Relaxed structures: I-42d AgAlTe2(110) on P6222 CrSi2(10-10)

1 cell of AgAlTe2(110) on 2 of CrSi2(10-10), with [1-11] along [1-21-3]; the film is strained by +4.9% and −2.7% in the plane and −1.6% along its normal. The learned potential PET-MAD placed the film on the substrate, for up to three pairs of terminations. DFT then relaxed up to 6 Å on each side of the interface, with the rest of the substrate held and the rest of the film rigid, and the same atoms of each slab alone.

The interface (9 Ag, 9 Al, 36 Cr, 72 Si and 18 Te atoms), relaxed in r2SCAN+rVV10:
144
Lattice="4.3608 6.3101 0 -4.3608 6.3101 0 0 0 56" pbc="T T F"
Cr -3.251 6.338 6.898
Cr 1.11 6.338 6.898
Si -2.215 8.398 7.305
Si 2.146 8.398 7.305
Si 0.892 4.188 7.804
Si -1.047 6.318 7.844
Si 3.314 6.318 7.844
Si 0.892 10.498 7.804
Cr -0.023 2.137 8.66
Cr -0.023 8.447 8.66
Si -3.236 6.266 9.203
Si 1.125 6.266 9.203
Si -1.12 4.228 9.278
Si -1.12 10.538 9.278
Si -2.189 8.411 9.818
Si 2.171 8.411 9.818
Cr -1.084 6.309 10.533
Cr 3.277 6.309 10.533
Cr 1.088 4.21 10.551
Cr 1.088 10.52 10.551
Si -0.005 2.105 11.128
Si -0.005 8.415 11.128
Si -1.082 4.206 11.774
Si -3.277 6.316 11.752
Si 1.084 6.316 11.752
Si -1.082 10.516 11.774
Cr -2.18 8.414 12.402
Cr 2.18 8.414 12.402
Si 1.087 4.207 13.03
Si -1.087 6.31 13.03
Si 3.274 6.31 13.03
Si 1.087 10.517 13.03
Si 0 2.103 13.657
Si 0 8.414 13.657
Cr -1.09 4.207 14.29
Cr -3.271 6.31 14.29
Cr 1.09 6.31 14.29
Cr -1.09 10.517 14.29
Si -2.18 8.414 14.924
Si 2.18 8.414 14.924
Si 1.093 4.207 15.551
Si -1.093 6.31 15.551
Si 3.267 6.31 15.551
Si 1.093 10.517 15.551
Cr 0 2.103 16.179
Cr 0 8.414 16.179
Si -1.093 4.207 16.806
Si -3.267 6.31 16.806
Si 1.093 6.31 16.806
Si -1.093 10.517 16.806
Si -2.18 8.414 17.434
Si 2.18 8.414 17.434
Cr 1.09 4.207 18.067
Cr -1.09 6.31 18.067
Cr 3.271 6.31 18.067
Cr 1.09 10.517 18.067
Si 0 2.103 18.7
Si 0 8.414 18.7
Si -1.087 4.207 19.328
Si -3.274 6.31 19.328
Si 1.087 6.31 19.328
Si -1.087 10.517 19.328
Cr -2.18 8.414 19.955
Cr 2.18 8.414 19.955
Si 1.087 4.207 20.583
Si -1.087 6.31 20.583
Si 3.274 6.31 20.583
Si 1.087 10.517 20.583
Si 0 2.103 21.21
Si 0 8.414 21.21
Cr -1.09 4.207 21.843
Cr -3.271 6.31 21.843
Cr 1.09 6.31 21.843
Cr -1.09 10.517 21.843
Si -2.18 8.414 22.477
Si 2.18 8.414 22.477
Si 1.093 4.207 23.104
Si -1.093 6.31 23.104
Si 3.267 6.31 23.104
Si 1.093 10.517 23.104
Cr 0 2.107 23.728
Cr 0.001 8.417 23.727
Si -3.266 6.312 24.348
Si -1.09 4.197 24.363
Si 1.094 6.314 24.35
Si -1.089 10.507 24.358
Si -2.185 8.41 25
Si 2.176 8.41 25.006
Cr 1.096 4.206 25.616
Cr -1.09 6.304 25.599
Cr 3.276 6.301 25.602
Cr 1.097 10.516 25.62
Si -0.007 2.104 26.308
Si -0.005 8.401 26.309
Si -3.314 6.296 26.831
Si 1.058 6.293 26.846
Si -1.071 4.212 26.917
Si -1.064 10.513 26.896
Cr -2.214 8.401 27.478
Cr 2.155 8.379 27.461
Si 3.175 6.291 28.148
Si 1.131 4.197 28.233
Si -1.259 6.304 28.153
Si 1.118 10.477 28.24
Si -0.079 2.204 28.855
Si -0.068 8.44 28.879
Cr -1.055 4.315 29.324
Cr -1.07 10.555 29.289
Al -0.407 6.599 30.555
Ag 3.562 6.801 30.681
Te 1.274 4.624 31.061
Te 1.129 10.915 31.087
Te -1.058 7.592 32.942
Al 0.946 9.261 33.135
Te 3.17 7.807 33.245
Ag 1.16 2.965 33.317
Te 0.955 10.843 35.247
Ag -1.171 6.162 35.316
Al 3.269 6.174 35.331
Te 1.141 4.628 35.483
Al 1.079 3.003 37.541
Te 3.337 7.736 37.454
Te -1.195 7.71 37.623
Ag 1.062 9.317 37.557
Te 0.988 4.556 39.669
Ag 3.247 6.159 39.734
Al -1.098 6.16 39.751
Te 1.16 10.89 39.839
Te -1.024 7.736 41.865
Ag 1.062 3.007 41.968
Te 3.166 7.71 42.033
Al 1.079 9.313 41.951
Ag -1.114 6.159 44.144
Te 0.988 10.866 44.079
Te 1.161 4.58 44.249
Al 3.263 6.16 44.162
Te 3.296 7.813 46.197
Al 1.144 2.926 46.336
Te -1.021 7.773 46.444
Ag 1.195 9.736 46.635
Al -1.258 5.585 47.844
Ag 3.416 5.63 47.833
Te 0.974 4.407 48.475
Te -3.162 4.591 49.128

The strained slab of I-42d AgAlTe2(110) alone (9 Ag, 9 Al and 18 Te atoms), relaxed in r2SCAN+rVV10:
36
Lattice="4.3608 6.3101 0 -4.3608 6.3101 0 0 0 32" pbc="T T F"
Te 0.96 4.586 6.612
Te 1.171 10.708 7.287
Al -0.947 5.577 7.904
Ag 3.097 5.614 7.907
Ag 0.959 3.473 9.117
Te -1.204 7.785 9.268
Al 1.011 9.217 9.413
Te 3.228 7.794 9.538
Ag -1.147 6.175 11.54
Te 0.978 10.829 11.514
Al 3.286 6.169 11.602
Te 1.161 4.594 11.679
Te 3.338 7.729 13.71
Al 1.081 2.997 13.797
Ag 1.064 9.31 13.814
Te -1.193 7.704 13.879
Te 0.989 4.55 15.925
Al -1.096 6.154 16.007
Ag 3.249 6.152 15.99
Te 1.162 10.884 16.095
Te -1.022 7.729 18.121
Ag 1.064 3 18.224
Al 1.081 9.307 18.207
Te 3.168 7.704 18.29
Te 0.989 10.86 20.335
Ag -1.112 6.152 20.4
Al 3.264 6.154 20.418
Te 1.162 4.574 20.505
Te 3.297 7.807 22.453
Al 1.146 2.92 22.592
Te -1.019 7.767 22.7
Ag 1.197 9.729 22.891
Al -1.257 5.579 24.101
Ag 3.418 5.624 24.089
Te 0.976 4.401 24.732
Te -3.16 4.585 25.385
